Relaxed structures from a DFT study of Ge on Ga's site at the intrinsic stacking fault on (111) in GaN (F-43m)

They can include metastable forms and reference structures, such as a clean host or a free molecule. Learned potentials proposed many of the starting structures, and made any amorphous part.

A guest at one site (Ga95GeN96, charge +1), relaxed in r2SCAN:
192
Lattice="9.543 -5.5097 0 0 11.0193 0 0 0 20.7713" pbc="T T T"
Ga 4.771 -2.755 0.002
Ga 7.952 -2.754 0
Ga 0 0 0
Ga 3.181 0 0
Ga 6.362 0 0.002
Ga 1.591 2.755 0
Ga 4.773 2.755 0
Ga 7.953 2.755 0.002
Ga 0 5.509 0.002
Ga 3.181 5.509 0.002
Ga 6.363 5.51 0.002
Ga 1.591 8.263 0
N 4.772 -2.755 1.953
N 7.952 -2.755 1.952
N 0 0 1.952
N 3.181 0 1.952
N 6.362 0 1.953
N 1.591 2.755 1.952
N 4.772 2.755 1.952
N 7.953 2.755 1.953
N 0 5.51 1.953
N 3.181 5.51 1.953
N 6.362 5.51 1.953
N 1.591 8.264 1.952
Ga 6.362 -3.673 2.596
Ga 1.591 -0.919 2.593
Ga 4.772 -0.918 2.595
Ga 7.953 -0.918 2.596
Ga -0.001 1.837 2.593
Ga 3.182 1.837 2.593
Ga 6.362 1.836 2.596
Ga 1.591 4.591 2.595
Ga 4.772 4.591 2.596
Ga 7.953 4.591 2.595
Ga 0 7.346 2.596
Ga 3.181 7.346 2.596
N 1.591 -0.919 4.55
N -0.001 1.837 4.55
N 3.182 1.837 4.55
N 6.363 -3.674 4.551
N 4.772 -0.918 4.551
N 7.954 -0.919 4.551
N 6.362 1.836 4.551
N 1.591 4.591 4.551
N 4.771 4.591 4.551
N 7.953 4.591 4.551
N 0 7.347 4.551
N 3.182 7.347 4.551
Ga 7.952 -4.592 5.189
Ga 3.182 -1.837 5.189
Ga 6.363 -1.837 5.189
Ga 1.591 0.918 5.176
Ga 4.772 0.918 5.189
Ga 7.953 0.918 5.19
Ga 0 3.674 5.189
Ga 3.181 3.674 5.189
Ga 6.362 3.673 5.189
Ga 1.591 6.428 5.189
Ga 4.772 6.428 5.19
Ga 0 9.183 5.189
N 6.363 -1.837 7.145
N 1.591 0.918 7.14
N 7.953 0.918 7.148
N 6.362 3.673 7.145
N 1.591 6.428 7.145
N 4.772 6.428 7.148
N 7.956 -4.593 7.152
N 3.181 -1.833 7.152
N 4.768 0.917 7.152
N 0.003 3.67 7.152
N 3.178 3.67 7.152
N 0.001 9.186 7.152
Ga 4.773 -2.755 7.786
Ga 7.95 -2.753 7.787
Ga 0.004 0.002 7.767
Ga 3.177 0.002 7.767
Ga 6.363 -0.001 7.786
Ga 1.591 2.75 7.767
Ga 4.774 2.756 7.787
Ga 7.951 2.755 7.786
Ga 0.001 5.511 7.786
Ga 3.181 5.511 7.786
Ga 6.362 5.508 7.786
Ga 1.591 8.261 7.787
N 7.95 -2.753 9.739
N 4.764 -2.746 9.739
N 6.351 0.002 9.739
N 4.775 2.757 9.739
N 7.961 2.763 9.739
N 0.004 5.498 9.739
N 3.178 5.498 9.739
N 6.374 5.512 9.739
N 1.591 8.261 9.739
N 0.054 0.031 9.76
N 3.127 0.031 9.76
N 1.591 2.693 9.76
Ga 7.94 -4.575 10.397
Ga 6.357 -1.833 10.391
Ga 9.523 -1.834 10.397
Ge 1.591 0.918 10.386
Ga 4.785 0.934 10.397
Ga 7.953 0.918 10.386
Ga 3.202 3.676 10.397
Ga 6.368 3.676 10.391
Ga 1.591 6.421 10.391
Ga 4.772 6.428 10.386
Ga 0.008 9.164 10.397
Ga 3.174 9.164 10.397
N 7.954 -4.59 12.334
N 6.361 -1.836 12.335
N 9.542 -1.838 12.334
N 1.591 0.918 12.268
N 4.771 0.92 12.334
N 7.953 0.918 12.33
N 3.183 3.671 12.334
N 6.363 3.673 12.334
N 1.591 6.427 12.334
N 4.772 6.428 12.33
N 0.002 9.182 12.334
N 3.179 9.182 12.334
Ga 7.948 -2.752 12.992
Ga 3.2 -0.011 12.984
Ga 6.366 -0.001 12.987
Ga 9.542 0.004 12.987
Ga 1.591 2.776 12.984
Ga 4.776 2.757 12.992
Ga 7.95 2.752 12.987
Ga 3.183 5.513 12.987
Ga 6.358 5.509 12.987
Ga 9.525 5.499 12.984
Ga 1.591 8.259 12.992
Ga 4.774 8.261 12.987
N 4.77 -2.755 14.929
N 7.951 -2.754 14.931
N 0.007 0.004 14.917
N 3.175 0.004 14.917
N 6.361 0.001 14.929
N 1.591 2.747 14.917
N 4.773 2.755 14.931
N 7.955 2.755 14.929
N 0 5.508 14.929
N 3.182 5.508 14.929
N 6.364 5.511 14.929
N 1.591 8.263 14.931
Ga 6.36 -3.672 15.585
Ga 9.541 -3.672 15.582
Ga 4.771 -0.918 15.58
Ga 7.951 -0.917 15.585
Ga 3.184 1.838 15.582
Ga 6.364 1.837 15.585
Ga 1.591 4.59 15.58
Ga 4.773 4.592 15.585
Ga 7.954 4.592 15.58
Ga 0 7.344 15.585
Ga 3.181 7.344 15.585
Ga 1.591 10.098 15.582
N 6.361 -3.673 17.528
N 1.591 -0.918 17.524
N 4.769 -0.917 17.524
N 7.952 -0.918 17.528
N 0.001 1.836 17.524
N 3.181 1.836 17.524
N 6.363 1.837 17.528
N 1.591 4.588 17.524
N 4.773 4.592 17.528
N 7.955 4.593 17.524
N 0 7.345 17.528
N 3.181 7.345 17.528
Ga 7.953 -4.591 18.178
Ga 3.181 -1.837 18.178
Ga 6.361 -1.836 18.178
Ga 1.591 0.918 18.177
Ga 4.772 0.919 18.178
Ga 7.953 0.918 18.18
Ga 0 3.673 18.178
Ga 3.182 3.673 18.178
Ga 6.364 3.674 18.178
Ga 1.591 6.426 18.178
Ga 4.772 6.428 18.18
Ga 0.001 9.182 18.178
N 7.953 -4.591 20.125
N 3.181 -1.837 20.125
N 6.361 -1.836 20.125
N 1.591 0.918 20.124
N 4.772 0.918 20.125
N 7.953 0.918 20.127
N 0 3.673 20.125
N 3.181 3.673 20.125
N 6.364 3.674 20.125
N 1.591 6.426 20.125
N 4.772 6.428 20.127
N 0.001 9.183 20.125

A guest at one site (Ga95GeN96, charge +1), relaxed in r2SCAN:
192
Lattice="9.543 -5.5097 0 0 11.0193 0 0 0 20.7713" pbc="T T T"
Ga 4.773 -2.755 -0.001
Ga 4.771 2.754 -0.001
Ga 0 5.511 -0.001
N 4.774 -2.756 1.955
N 7.953 -2.754 1.954
N 0 0 1.954
N 3.182 0 1.954
N 6.362 0 1.951
N 1.591 2.755 1.954
N 4.769 2.753 1.955
N 7.952 2.754 1.954
N 0 5.512 1.955
N 3.181 5.51 1.951
N 6.362 5.509 1.954
N 1.591 8.264 1.954
Ga 6.364 -3.674 2.594
Ga 1.593 -0.919 2.587
Ga 4.774 -0.919 2.591
Ga 7.953 -0.916 2.591
Ga 0 1.839 2.587
Ga 3.18 1.836 2.594
Ga 6.361 1.835 2.591
Ga 1.591 4.593 2.591
Ga 4.77 4.59 2.591
Ga 7.951 4.59 2.587
Ga 0 7.348 2.594
Ga 3.183 7.345 2.591
N 1.593 -0.92 4.55
N 4.775 -0.921 4.548
N 7.954 -0.915 4.548
N 0 1.839 4.55
N 6.359 1.835 4.548
N 1.59 4.595 4.548
N 4.769 4.589 4.548
N 7.951 4.59 4.55
N 3.185 7.345 4.548
N 6.37 -3.677 4.559
N 3.174 1.832 4.559
N 0 7.355 4.559
Ga 7.959 -4.595 5.17
Ga 3.188 -1.841 5.186
Ga 6.366 -1.835 5.188
Ga 1.585 0.915 5.17
Ga 4.771 0.914 5.188
Ga 7.95 0.921 5.188
Ga 0 3.681 5.186
Ga 3.178 3.674 5.188
Ga 6.356 3.669 5.186
Ga 1.594 6.43 5.188
Ga 4.773 6.424 5.188
Ga 0 9.189 5.17
N 3.185 -1.839 7.141
N 6.371 -1.845 7.143
N 4.761 0.915 7.143
N 7.955 0.93 7.143
N 0 3.677 7.141
N 3.173 3.665 7.143
N 6.359 3.671 7.141
N 1.588 6.439 7.143
N 4.783 6.424 7.143
N 8.006 -4.622 7.165
N 1.538 0.888 7.165
N 0 9.244 7.165
Ga 4.778 -2.759 7.796
Ga 7.961 -2.736 7.803
Ge 0.001 0 7.794
Ga 3.194 -0.017 7.803
Ga 6.362 0 7.794
Ga 1.583 2.774 7.803
Ga 4.766 2.751 7.796
Ga 7.932 2.752 7.803
Ga 0 5.517 7.796
Ga 3.182 5.51 7.794
Ga 6.35 5.493 7.803
Ga 1.612 8.262 7.803
N 4.773 -2.755 9.739
N 7.955 -2.755 9.74
N 0.001 0 9.675
N 3.181 -0.002 9.74
N 6.362 0 9.737
N 1.589 2.755 9.74
N 4.771 2.754 9.739
N 7.952 2.756 9.74
N 0 5.51 9.739
N 3.181 5.51 9.737
N 6.363 5.508 9.74
N 1.592 8.266 9.74
Ga 7.935 -4.581 10.392
Ga 3.186 -1.839 10.398
Ga 6.359 -1.834 10.394
Ga 1.609 0.929 10.392
Ga 4.776 0.92 10.394
Ga 7.952 0.914 10.394
Ga 0 3.678 10.398
Ga 3.185 3.676 10.394
Ga 6.358 3.67 10.398
Ga 1.592 6.424 10.394
Ga 4.768 6.429 10.394
Ga 0 9.161 10.392
N 7.958 -4.595 12.324
N 3.182 -1.837 12.336
N 6.363 -1.837 12.335
N 1.585 0.915 12.324
N 4.771 0.918 12.335
N 7.953 0.919 12.335
N 0 3.674 12.336
N 3.18 3.672 12.335
N 6.362 3.672 12.336
N 1.591 6.429 12.335
N 4.773 6.427 12.335
N 0 9.189 12.324
Ga 4.773 -2.756 12.988
Ga 7.954 -2.754 12.986
Ga 0 0 12.99
Ga 3.182 -0.001 12.986
Ga 6.362 0 12.987
Ga 1.59 2.756 12.986
Ga 4.771 2.754 12.988
Ga 7.952 2.755 12.986
Ga 0 5.511 12.988
Ga 3.181 5.509 12.987
Ga 6.362 5.508 12.986
Ga 1.592 8.265 12.986
N 4.771 -2.755 14.931
N 7.953 -2.757 14.929
N 0 0 14.93
N 3.18 0.001 14.929
N 6.362 0 14.931
N 1.591 2.753 14.929
N 4.772 2.755 14.931
N 7.954 2.756 14.929
N 0 5.509 14.931
N 3.181 5.509 14.931
N 6.364 5.51 14.929
N 1.589 8.265 14.929
Ga 6.362 -3.673 15.582
Ga 1.591 -0.919 15.582
Ga 4.771 -0.918 15.581
Ga 7.953 -0.919 15.581
Ga 0 1.837 15.582
Ga 3.182 1.837 15.582
Ga 6.363 1.837 15.581
Ga 1.591 4.59 15.581
Ga 4.772 4.592 15.581
Ga 7.952 4.591 15.582
Ga 0 7.346 15.582
Ga 3.181 7.346 15.581
N 6.362 -3.673 17.529
N 1.591 -0.918 17.529
N 4.771 -0.918 17.529
N 7.953 -0.919 17.529
N 0 1.836 17.529
N 3.181 1.836 17.529
N 6.363 1.837 17.529
N 1.591 4.591 17.529
N 4.772 4.592 17.529
N 7.953 4.591 17.529
N 0 7.346 17.529
N 3.181 7.346 17.529
Ga 7.953 -4.591 18.176
Ga 3.182 -1.837 18.176
Ga 6.362 -1.837 18.175
Ga 1.591 0.918 18.176
Ga 4.772 0.918 18.175
Ga 7.953 0.918 18.175
Ga 0 3.673 18.176
Ga 3.182 3.673 18.175
Ga 6.362 3.673 18.176
Ga 1.591 6.427 18.175
Ga 4.772 6.428 18.175
Ga 0 9.182 18.176
N 7.953 -4.591 20.127
N 3.182 -1.837 20.128
N 6.362 -1.837 20.126
N 1.591 0.918 20.127
N 4.772 0.918 20.126
N 7.953 0.918 20.126
N 0 3.673 20.128
N 3.182 3.673 20.126
N 6.362 3.673 20.128
N 1.591 6.428 20.126
N 4.772 6.428 20.126
N 0 9.182 20.127
Ga 7.952 -2.754 20.769
Ga 0 0 20.768
Ga 3.182 0 20.769
Ga 6.362 0 20.768
Ga 1.591 2.755 20.769
Ga 7.953 2.754 20.769
Ga 3.181 5.51 20.768
Ga 6.362 5.51 20.769
Ga 1.591 8.264 20.769

A guest at one site (Ga95GeN96, charge +1), relaxed in r2SCAN:
192
Lattice="9.543 -5.5097 0 0 11.0193 0 0 0 20.7713" pbc="T T T"
Ga 4.77 -2.754 0.003
Ga 7.952 -2.755 0.003
Ga 0.001 0 0.003
Ga 3.182 0.001 0.003
Ga 6.363 0 0.006
Ga 1.592 2.754 0.003
Ga 4.774 2.756 0.003
Ga 7.954 2.754 0.003
Ga 0.001 5.507 0.003
Ga 3.182 5.509 0.006
Ga 6.362 5.51 0.003
Ga 1.591 8.264 0.003
N 4.771 -2.754 1.951
N 7.953 -2.755 1.951
N 0.001 0 1.951
N 3.181 0 1.951
N 6.363 0 1.953
N 1.591 2.754 1.951
N 4.773 2.755 1.951
N 7.954 2.755 1.951
N 0.001 5.508 1.951
N 3.182 5.509 1.953
N 6.363 5.51 1.951
N 1.591 8.264 1.951
Ga 6.362 -3.673 2.598
Ga 1.591 -0.918 2.598
Ga 4.772 -0.918 2.599
Ga 7.953 -0.919 2.599
Ga 0.001 1.836 2.598
Ga 3.183 1.837 2.598
Ga 6.363 1.837 2.599
Ga 1.591 4.591 2.599
Ga 4.773 4.591 2.599
Ga 7.953 4.591 2.598
Ga 0.001 7.345 2.598
Ga 3.181 7.346 2.599
N 6.362 -3.673 4.55
N 3.182 1.837 4.55
N 0.001 7.345 4.55
N 1.591 -0.918 4.55
N 4.772 -0.919 4.551
N 7.953 -0.919 4.551
N 0.001 1.836 4.55
N 6.363 1.837 4.551
N 1.591 4.591 4.551
N 4.772 4.591 4.551
N 7.953 4.591 4.55
N 3.182 7.346 4.551
Ga 7.952 -4.591 5.191
Ga 3.182 -1.837 5.193
Ga 6.363 -1.837 5.193
Ga 1.592 0.919 5.191
Ga 4.772 0.918 5.193
Ga 7.953 0.918 5.193
Ga 0.001 3.673 5.193
Ga 3.182 3.673 5.193
Ga 6.363 3.673 5.193
Ga 1.591 6.428 5.193
Ga 4.772 6.428 5.193
Ga 0.001 9.181 5.191
N 7.952 -4.591 7.148
N 3.181 -1.837 7.15
N 6.363 -1.837 7.149
N 1.592 0.919 7.148
N 4.772 0.917 7.149
N 7.953 0.919 7.149
N 0.001 3.672 7.15
N 3.181 3.673 7.149
N 6.363 3.673 7.15
N 1.591 6.428 7.149
N 4.773 6.427 7.149
N 0.001 9.181 7.148
Ga 4.773 -2.755 7.788
Ga 7.953 -2.755 7.788
Ga 0.001 0 7.775
Ga 3.182 0 7.788
Ga 6.363 0 7.789
Ga 1.591 2.755 7.789
Ga 4.772 2.754 7.788
Ga 7.953 2.754 7.788
Ga 0.001 5.51 7.788
Ga 3.182 5.509 7.789
Ga 6.362 5.509 7.788
Ga 1.592 8.264 7.788
N 4.771 -2.755 9.742
N 7.954 -2.759 9.749
N 0.001 0 9.736
N 3.178 0.001 9.749
N 6.363 0 9.744
N 1.591 2.751 9.749
N 4.773 2.755 9.742
N 7.956 2.757 9.749
N 0.001 5.509 9.742
N 3.182 5.509 9.745
N 6.366 5.511 9.749
N 1.588 8.267 9.749
Ga 7.957 -4.594 10.361
Ga 3.184 -1.838 10.382
Ga 6.361 -1.837 10.381
Ga 1.587 0.916 10.361
Ga 4.773 0.919 10.381
Ga 7.954 0.917 10.381
Ga 0.001 3.676 10.382
Ga 3.183 3.673 10.381
Ga 6.36 3.672 10.382
Ga 1.59 6.426 10.381
Ga 4.771 6.429 10.381
Ga 0.001 9.187 10.361
N 3.184 -1.838 12.335
N 6.37 -1.845 12.334
N 4.761 0.916 12.334
N 7.957 0.928 12.334
N 0 3.675 12.335
N 3.174 3.664 12.334
N 6.36 3.671 12.335
N 1.587 6.438 12.334
N 4.783 6.426 12.334
N 8.007 -4.623 12.355
N 1.537 0.887 12.355
N 0 9.244 12.355
Ga 4.777 -2.758 12.984
Ga 7.959 -2.737 12.99
Ge 0.001 0 12.979
Ga 3.194 -0.015 12.99
Ga 6.363 0 12.979
Ga 1.585 2.773 12.99
Ga 4.767 2.752 12.984
Ga 7.934 2.751 12.989
Ga 0.001 5.515 12.984
Ga 3.182 5.509 12.979
Ga 6.35 5.495 12.99
Ga 1.61 8.26 12.99
N 4.771 -2.755 14.929
N 7.951 -2.757 14.928
N 0.001 0 14.862
N 3.181 0.002 14.928
N 6.362 0 14.925
N 1.593 2.753 14.928
N 4.773 2.755 14.929
N 7.955 2.754 14.928
N 0 5.508 14.929
N 3.182 5.509 14.925
N 6.363 5.512 14.928
N 1.589 8.264 14.928
Ga 6.358 -3.671 15.586
Ga 1.609 -0.929 15.58
Ga 4.776 -0.919 15.584
Ga 7.952 -0.915 15.584
Ga 3.186 1.839 15.586
Ga 6.36 1.833 15.584
Ga 0.001 1.857 15.581
Ga 1.593 4.595 15.584
Ga 4.768 4.59 15.584
Ga 7.934 4.58 15.581
Ga 0 7.341 15.586
Ga 3.184 7.343 15.584
N 6.361 -3.673 17.527
N 1.584 -0.915 17.514
N 4.771 -0.917 17.526
N 7.953 -0.921 17.526
N 0.001 1.828 17.514
N 3.183 1.837 17.527
N 6.365 1.837 17.526
N 1.592 4.589 17.526
N 4.774 4.593 17.526
N 7.96 4.595 17.514
N 0.001 7.345 17.527
N 3.18 7.346 17.526
Ga 7.951 -4.59 18.179
Ga 3.181 -1.836 18.177
Ga 6.361 -1.836 18.182
Ga 1.594 0.919 18.179
Ga 4.774 0.919 18.182
Ga 7.953 0.916 18.182
Ga 0.001 3.672 18.177
Ga 3.183 3.674 18.182
Ga 6.364 3.673 18.177
Ga 1.591 6.426 18.182
Ga 4.771 6.429 18.182
Ga 0.001 9.18 18.179
N 7.954 -4.592 20.121
N 3.179 -1.835 20.121
N 6.362 -1.837 20.125
N 1.591 0.918 20.121
N 4.773 0.919 20.125
N 7.953 0.917 20.125
N 0.001 3.67 20.121
N 3.183 3.673 20.125
N 6.365 3.674 20.121
N 1.591 6.427 20.125
N 4.771 6.428 20.125
N 0.001 9.183 20.121

A guest at one site (Ga95GeN96, charge +1), relaxed in r2SCAN:
192
Lattice="9.543 -5.5097 0 0 11.0193 0 0 0 20.7713" pbc="T T T"
N 4.775 -2.755 1.952
N 7.96 -2.759 1.963
N 3.183 -0.001 1.953
N 6.365 -0.002 1.951
N 1.591 2.758 1.953
N 4.764 2.751 1.963
N 7.949 2.754 1.952
N 0.001 5.514 1.952
N 3.18 5.514 1.952
N 6.36 5.508 1.952
N 9.541 5.509 1.953
N 1.591 8.274 1.963
Ga 1.591 -0.911 2.574
Ga 4.778 -0.921 2.59
Ga 7.956 -0.916 2.592
Ga 0.006 1.834 2.574
Ga 3.175 1.834 2.574
Ga 6.362 1.833 2.592
Ga 9.54 1.84 2.592
Ga 1.591 4.599 2.59
Ga 4.768 4.593 2.592
Ga 7.946 4.588 2.59
Ga 3.184 7.349 2.592
Ga 6.363 7.343 2.592
N 6.373 -3.676 4.546
N 4.774 -0.919 4.545
N 7.961 -0.925 4.546
N 6.351 1.834 4.546
N 1.591 4.595 4.545
N 4.763 4.584 4.546
N 7.95 4.59 4.545
N 0.003 7.358 4.546
N 3.178 7.358 4.546
N 1.591 -0.857 4.569
N 0.053 1.807 4.569
N 3.128 1.807 4.569
Ga 3.201 -1.839 5.205
Ga 6.368 -1.839 5.197
Ge 1.591 0.919 5.196
Ga 4.785 0.903 5.205
Ga 7.953 0.919 5.196
Ga 0.007 3.692 5.205
Ga 3.174 3.693 5.205
Ga 6.356 3.67 5.197
Ga 9.523 3.67 5.205
Ga 1.591 6.435 5.197
Ga 4.772 6.428 5.196
Ga 7.94 6.413 5.205
N 7.953 -4.589 7.143
N 3.179 -1.836 7.143
N 6.361 -1.835 7.142
N 9.542 -1.837 7.142
N 1.591 0.919 7.078
N 4.771 0.92 7.143
N 7.953 0.919 7.14
N 3.182 3.672 7.143
N 6.363 3.674 7.142
N 1.591 6.428 7.142
N 4.772 6.429 7.14
N 0.002 9.183 7.142
Ga 4.775 -2.757 7.8
Ga 7.948 -2.752 7.801
Ga 3.2 -0.01 7.798
Ga 6.367 -0.001 7.8
Ga 1.591 2.777 7.798
Ga 4.776 2.758 7.801
Ga 7.949 2.752 7.8
Ga -0.001 5.515 7.8
Ga 3.182 5.515 7.8
Ga 6.358 5.509 7.8
Ga 9.525 5.5 7.798
Ga 1.591 8.26 7.801
N 4.771 -2.754 9.74
N 7.952 -2.754 9.739
N 0.006 0.004 9.729
N 3.175 0.004 9.729
N 6.361 0.001 9.74
N 1.591 2.749 9.729
N 4.772 2.756 9.739
N 7.954 2.756 9.74
N 0 5.509 9.74
N 3.181 5.509 9.74
N 6.363 5.511 9.74
N 1.591 8.265 9.739
Ga 7.953 -4.589 10.392
Ga 3.18 -1.837 10.392
Ga 6.361 -1.835 10.394
Ga 9.542 -1.836 10.392
Ga 1.591 0.919 10.397
Ga 4.772 0.92 10.392
Ga 7.953 0.919 10.394
Ga 3.182 3.673 10.392
Ga 6.363 3.674 10.394
Ga 1.591 6.428 10.394
Ga 4.772 6.429 10.394
Ga 0.001 9.183 10.392
N 7.954 -4.592 12.334
N 3.181 -1.834 12.334
N 6.362 -1.836 12.336
N 1.591 0.919 12.336
N 4.77 0.918 12.334
N 7.953 0.919 12.336
N 0.002 3.673 12.334
N 3.18 3.673 12.334
N 6.362 3.673 12.336
N 1.591 6.429 12.336
N 4.772 6.429 12.336
N 0 9.185 12.334
Ga 4.772 -2.754 12.984
Ga 7.953 -2.755 12.983
Ga 0 0 12.986
Ga 3.182 0 12.986
Ga 6.362 0 12.984
Ga 1.591 2.756 12.986
Ga 4.771 2.755 12.983
Ga 7.953 2.756 12.984
Ga 0 5.51 12.984
Ga 3.181 5.51 12.984
Ga 6.362 5.51 12.984
Ga 1.591 8.266 12.983
N 4.771 -2.754 14.932
N 7.953 -2.754 14.931
N 0 0.001 14.933
N 3.181 0.001 14.933
N 6.362 0.001 14.932
N 1.591 2.755 14.933
N 4.771 2.755 14.931
N 7.953 2.756 14.932
N 0 5.51 14.932
N 3.181 5.51 14.932
N 6.363 5.51 14.932
N 1.591 8.265 14.931
Ga 6.362 -3.672 15.578
Ga 1.591 -0.918 15.579
Ga 4.772 -0.918 15.58
Ga 7.952 -0.918 15.578
Ga 0 1.837 15.579
Ga 3.181 1.837 15.579
Ga 6.362 1.837 15.578
Ga 1.591 4.592 15.58
Ga 4.772 4.592 15.578
Ga 7.952 4.592 15.58
Ga 0 7.347 15.578
Ga 3.181 7.347 15.578
N 6.362 -3.672 17.529
N 1.591 -0.918 17.531
N 4.772 -0.918 17.531
N 7.953 -0.918 17.529
N 0 1.837 17.531
N 3.181 1.837 17.531
N 6.362 1.837 17.529
N 1.591 4.593 17.531
N 4.772 4.592 17.529
N 7.952 4.592 17.531
N 0 7.347 17.529
N 3.181 7.347 17.529
Ga 7.952 -4.591 18.173
Ga 3.181 -1.837 18.173
Ga 6.363 -1.837 18.173
Ga 1.591 0.919 18.172
Ga 4.772 0.919 18.173
Ga 7.953 0.919 18.171
Ga 0 3.674 18.172
Ga 3.182 3.674 18.173
Ga 6.361 3.673 18.173
Ga 1.591 6.43 18.173
Ga 4.772 6.429 18.171
Ga 0 9.183 18.173
N 7.952 -4.591 20.128
N 3.182 -1.837 20.129
N 6.365 -1.837 20.129
N 1.591 0.919 20.129
N 4.772 0.919 20.129
N 7.953 0.919 20.125
N 0 3.674 20.128
N 3.181 3.675 20.129
N 6.36 3.672 20.129
N 1.591 6.431 20.129
N 4.772 6.429 20.125
N 0 9.183 20.128
Ga 4.773 -2.756 20.766
Ga 7.954 -2.755 20.769
Ga 3.183 0 20.762
Ga 6.364 0 20.766
Ga 1.591 2.758 20.762
Ga 4.77 2.754 20.769
Ga 7.951 2.754 20.766
Ga 0 5.512 20.766
Ga 3.182 5.512 20.766
Ga 6.36 5.509 20.766
Ga 9.541 5.509 20.762
Ga 1.591 8.267 20.769
